Relaxed structures: La3NiAl5

One point defect at a time was put into La3NiAl5: Ni-on-Al antisite (9-fold site); Al vacancy (6-fold site). The perfect cell has 27 atoms. Its lattice was held, and the atoms relaxed.

La3NiAl5 (P31m), relaxed in r2SCAN+rVV10:
{"group": "P31m", "cell": {"a": 7.214, "c": 4.528}, "sites": [["Al", "2b", "1/3", "2/3", 0.4999], ["Al", "3c", 0, 0.7756, 0.5], ["La", "3c", 0, 0.398, 0], ["Ni", "1a", 0, 0, 0.0002]]}

A neutral Ni-on-Al antisite (9-fold site) in La3NiAl5 (P31m), 27-atom cell, relaxed in r2SCAN:
{"group": "R3", "cell": {"a": 12.545, "c": 13.619}, "sites": [["Al", "3a", 0, 0, 0.1652], ["Al", "3a", 0, 0, 0.8324], ["Al", "9b", 0.0084, 0.3377, 0.8332], ["Al", "9b", 0.1485, 0.7437, 0.1708], ["Al", "9b", 0.1499, 0.7401, 0.497], ["Al", "9b", 0.1501, 0.7408, 0.8317], ["La", "9b", 0.0638, 0.1907, 0.343], ["La", "9b", 0.0639, 0.1949, 0.659], ["La", "9b", 0.0703, 0.2017, 0.9985], ["Ni", "3a", 0, 0, 0.5019], ["Ni", "9b", 0.0048, 0.6692, 0.3336]]}

A neutral Ni-on-Al antisite (9-fold site) in La3NiAl5 (P31m), 27-atom cell, relaxed in PBEsol:
{"group": "R3", "cell": {"a": 12.405, "c": 13.391}, "sites": [["Al", "3a", 0, 0, 0.1632], ["Al", "3a", 0, 0, 0.8348], ["Al", "9b", 0.0065, 0.3368, 0.8333], ["Al", "9b", 0.1498, 0.7407, 0.8309], ["Al", "9b", 0.1505, 0.7413, 0.4983], ["Al", "9b", 0.1513, 0.7437, 0.1704], ["La", "9b", 0.0628, 0.193, 0.6602], ["La", "9b", 0.0634, 0.1898, 0.3416], ["La", "9b", 0.0699, 0.2026, 0.9987], ["Ni", "3a", 0, 0, 0.5017], ["Ni", "9b", 0.0041, 0.6685, 0.3334]]}

A neutral Ni-on-Al antisite (9-fold site) in La3NiAl5 (P31m), 27-atom cell, relaxed in r2SCAN+rVV10:
{"group": "R3", "cell": {"a": 12.495, "c": 13.583}, "sites": [["Al", "3a", 0, 0, 0.1662], ["Al", "3a", 0, 0, 0.4981], ["Al", "9b", 0.008, 0.3376, 0.1666], ["Al", "9b", 0.1491, 0.7437, 0.504], ["Al", "9b", 0.1501, 0.7408, 0.1649], ["Al", "9b", 0.1501, 0.7404, 0.8305], ["La", "9b", 0.0634, 0.1943, 0.9926], ["La", "9b", 0.0634, 0.1902, 0.6761], ["La", "9b", 0.07, 0.2018, 0.3319], ["Ni", "3a", 0, 0, 0.8352], ["Ni", "9b", 0.0048, 0.6692, 0.6669]]}

A neutral Al vacancy (6-fold site) in La3NiAl5 (P31m), 27-atom cell, relaxed in r2SCAN:
26
Lattice="7.2431 0 -4.5396 -3.6215 -6.2727 -4.5396 -3.6215 6.2727 -4.5396" pbc="T T T"
Al -0.723 -1.449 -11.357
Al 1.616 -0.098 -11.357
La -2.798 0.04 -9.119
La 1.364 2.443 -9.119
La 1.458 -2.526 -9.022
Ni 0.149 -0.259 -8.975
Al -3.679 2.094 -6.86
Al 0.026 4.234 -6.86
Al -3.622 -2.09 -6.818
Al -0.856 -1.398 -6.779
Al 1.638 0.043 -6.779
Al -0.802 1.389 -6.788
Al 3.621 2.092 -6.818
Al -0.205 -4.103 -6.738
Al 3.656 -1.874 -6.738
La -2.916 0.031 -4.575
La 1.431 2.541 -4.575
La -2.159 3.739 -4.593
Ni -3.464 6 -4.619
La -2.348 -3.845 -4.454
La 1.404 -2.431 -4.545
Ni -0.034 0.059 -4.538
La 4.504 0.111 -4.454
Al -0.839 1.453 -2.372
Al -0.83 -1.371 -2.287
Al 1.602 0.033 -2.287

A neutral Al vacancy (6-fold site) in La3NiAl5 (P31m), 27-atom cell, relaxed in PBEsol:
26
Lattice="7.1619 0 -4.4637 -3.581 -6.2024 -4.4637 -3.581 6.2024 -4.4637" pbc="T T T"
Al -0.727 -1.421 -11.17
Al 1.595 -0.081 -11.17
La -2.768 0.037 -8.964
La 1.352 2.416 -8.964
La 1.452 -2.515 -8.874
Ni 0.141 -0.244 -8.837
Al -3.587 -2.063 -6.71
Al -0.844 -1.384 -6.66
Al 1.621 0.039 -6.66
Al -0.802 1.389 -6.68
Al -3.637 2.067 -6.749
Al 3.58 2.074 -6.71
Al 0.028 4.183 -6.749
Al -0.183 -4.059 -6.617
Al 3.607 -1.871 -6.617
La 1.395 -2.416 -4.465
La -2.894 0.027 -4.496
Ni -0.031 0.053 -4.461
La 1.424 2.52 -4.496
La -2.129 3.687 -4.516
Ni -3.441 5.96 -4.54
La -2.326 -3.79 -4.38
La 4.446 0.119 -4.38
Al -0.825 1.429 -2.328
Al -0.821 -1.375 -2.25
Al 1.602 0.024 -2.25

A neutral Al vacancy (6-fold site) in La3NiAl5 (P31m), 27-atom cell, relaxed in r2SCAN+rVV10:
26
Lattice="7.2142 0 -4.5275 -3.6071 -6.2477 -4.5275 -3.6071 6.2477 -4.5275" pbc="T T T"
Al -0.723 -1.44 -11.327
Al 1.609 -0.094 -11.327
La -2.788 0.041 -9.095
La 1.358 2.435 -9.095
La 1.457 -2.524 -8.998
Ni 0.148 -0.257 -8.953
Al -3.608 -2.08 -6.801
Al -0.852 -1.393 -6.759
Al 1.632 0.041 -6.759
Al -0.801 1.388 -6.773
Al -3.665 2.085 -6.842
Al 3.605 2.085 -6.801
Al 0.027 4.217 -6.842
Al -0.201 -4.087 -6.718
Al 3.64 -1.869 -6.718
La -2.91 0.031 -4.562
La 1.428 2.536 -4.562
La -2.148 3.72 -4.58
Ni -3.453 5.98 -4.607
La 1.402 -2.428 -4.533
Ni -0.032 0.056 -4.526
La -2.342 -3.825 -4.441
La 4.484 0.115 -4.441
Al -0.834 1.445 -2.364
Al -0.826 -1.371 -2.282
Al 1.601 0.03 -2.282
